Relaxed structures: Zr2RhNi6

Films of Zr2RhNi6 with (001) faces were cut to different thicknesses. Each has the bulk's composition, and bare surfaces. Indices refer to the conventional cell of the ordered crystal (C2/m). The in-plane lattice was held at the bulk's, and all atoms relaxed.

Zr2RhNi6 (C2/m), relaxed in PBEsol (Quantum ESPRESSO):
{"group": "C2/m", "cell": {"a": 4.617, "b": 8.424, "c": 6.253, "beta": 106.18}, "sites": [["Ni", "4e", 0.25, 0.25, 0], ["Ni", "8j", 0.1281, 0.1697, 0.3464], ["Rh", "2a", 0, 0, 0], ["Zr", "4i", 0.1111, 0.5, 0.2753]]}

The (001) surface of Zr2RhNi6 (C2/m), 6.0 Å film, relaxed in r2SCAN (VASP):
9
Lattice="4.8291 0.0093 0 -2.2252 4.0577 0 0 0 17.1609" pbc="T T F"
Ni 2.154 1.821 6.542
Ni -0.09 3.229 6.542
Zr -0.27 0.492 6.932
Ni 2.145 0.496 8.58
Rh -1.382 2.521 8.58
Ni 1.032 2.525 8.58
Zr -0.27 0.492 10.229
Ni 2.154 1.821 10.618
Ni -0.09 3.229 10.618

The (001) surface of Zr2RhNi6 (C2/m), 6.0 Å film, relaxed in PBEsol (Quantum ESPRESSO):
9
Lattice="4.8031 0.0012 0 -2.2199 4.0481 0 0 0 17.1609" pbc="T T F"
Ni 2.138 1.811 6.552
Ni -0.093 3.22 6.552
Zr -0.269 0.491 6.957
Ni 2.132 0.491 8.58
Rh -1.379 2.515 8.58
Ni 1.023 2.515 8.58
Zr -0.269 0.491 10.204
Ni 2.138 1.811 10.609
Ni -0.093 3.22 10.609

The (001) surface of Zr2RhNi6 (C2/m), 12.0 Å film, relaxed in r2SCAN (VASP):
18
Lattice="4.8291 0.0093 0 -2.2252 4.0577 0 0 0 23.168" pbc="T T F"
Ni 2.061 1.757 6.53
Ni 0.014 3.274 6.53
Zr -0.268 0.488 6.908
Rh -1.343 2.449 8.486
Ni 2.029 0.516 8.606
Ni 1.078 2.634 8.606
Zr -0.296 0.54 10.242
Ni 2.2 1.864 10.656
Ni -0.15 3.214 10.656
Ni 3.058 0.299 12.512
Ni 0.708 1.65 12.512
Zr -1.625 2.964 12.926
Ni 1.829 0.88 14.562
Ni 0.879 2.998 14.562
Rh -0.579 1.056 14.682
Zr -1.654 3.016 16.26
Ni 2.893 0.24 16.638
Ni 0.846 1.756 16.638

The (001) surface of Zr2RhNi6 (C2/m), 12.0 Å film, relaxed in PBEsol (Quantum ESPRESSO):
18
Lattice="4.8031 0.0012 0 -2.2199 4.0481 0 0 0 23.168" pbc="T T F"
Ni 2.069 1.745 6.559
Ni 0 3.243 6.559
Zr -0.257 0.469 6.949
Rh -1.318 2.403 8.514
Ni 1.984 0.504 8.62
Ni 1.091 2.647 8.62
Zr -0.288 0.525 10.246
Ni 2.192 1.839 10.659
Ni -0.146 3.19 10.659
Ni 3.032 0.307 12.509
Ni 0.694 1.658 12.509
Zr -1.63 2.972 12.922
Ni 1.794 0.85 14.548
Ni 0.902 2.993 14.548
Rh -0.599 1.093 14.654
Zr -1.66 3.027 16.219
Ni 2.886 0.255 16.609
Ni 0.817 1.752 16.609

The (001) surface of Zr2RhNi6 (C2/m), 18.0 Å film, relaxed in r2SCAN (VASP):
27
Lattice="4.8291 0.0093 0 -2.2252 4.0577 0 0 0 29.1751" pbc="T T F"
Ni 2.058 1.766 6.503
Ni 0.008 3.281 6.503
Zr -0.27 0.493 6.883
Rh -1.337 2.438 8.456
Ni 1.996 0.529 8.579
Ni 1.084 2.668 8.579
Zr -0.302 0.55 10.223
Ni 2.204 1.88 10.624
Ni -0.166 3.219 10.624
Ni 3.01 0.305 12.485
Ni 0.729 1.692 12.485
Zr -1.634 2.98 12.918
Rh -0.539 0.984 14.588
Ni 1.875 0.988 14.588
Ni 0.763 3.017 14.588
Zr -1.67 3.045 16.257
Ni 3.022 0.284 16.691
Ni 0.74 1.672 16.691
Ni 1.546 0.096 18.551
Ni 1.691 2.815 18.551
Zr -0.777 1.417 18.952
Ni 1.754 1.447 20.596
Ni 0.441 3.366 20.596
Rh -1.967 3.587 20.719
Zr -0.808 1.474 22.292
Ni 1.692 0.211 22.672
Ni 1.517 2.753 22.672

The (001) surface of Zr2RhNi6 (C2/m), 18.0 Å film, relaxed in PBEsol (Quantum ESPRESSO):
27
Lattice="4.8031 0.0012 0 -2.2199 4.0481 0 0 0 29.1751" pbc="T T F"
Ni 2.07 1.74 6.558
Ni 0.003 3.239 6.558
Zr -0.254 0.463 6.952
Rh -1.31 2.389 8.51
Ni 1.97 0.503 8.62
Ni 1.1 2.658 8.62
Zr -0.286 0.521 10.255
Ni 2.205 1.843 10.654
Ni -0.156 3.181 10.654
Ni 2.992 0.3 12.504
Ni 0.722 1.688 12.504
Zr -1.631 2.974 12.94
Rh -0.538 0.981 14.588
Ni 1.863 0.982 14.588
Ni 0.753 3.006 14.588
Zr -1.665 3.037 16.235
Ni 3.005 0.276 16.671
Ni 0.735 1.664 16.671
Ni 1.522 0.121 18.521
Ni 1.663 2.831 18.521
Zr -0.79 1.441 18.921
Ni 1.756 1.461 20.555
Ni 0.407 3.354 20.555
Rh -1.986 3.622 20.665
Zr -0.822 1.499 22.223
Ni 1.657 0.224 22.617
Ni 1.503 2.773 22.617
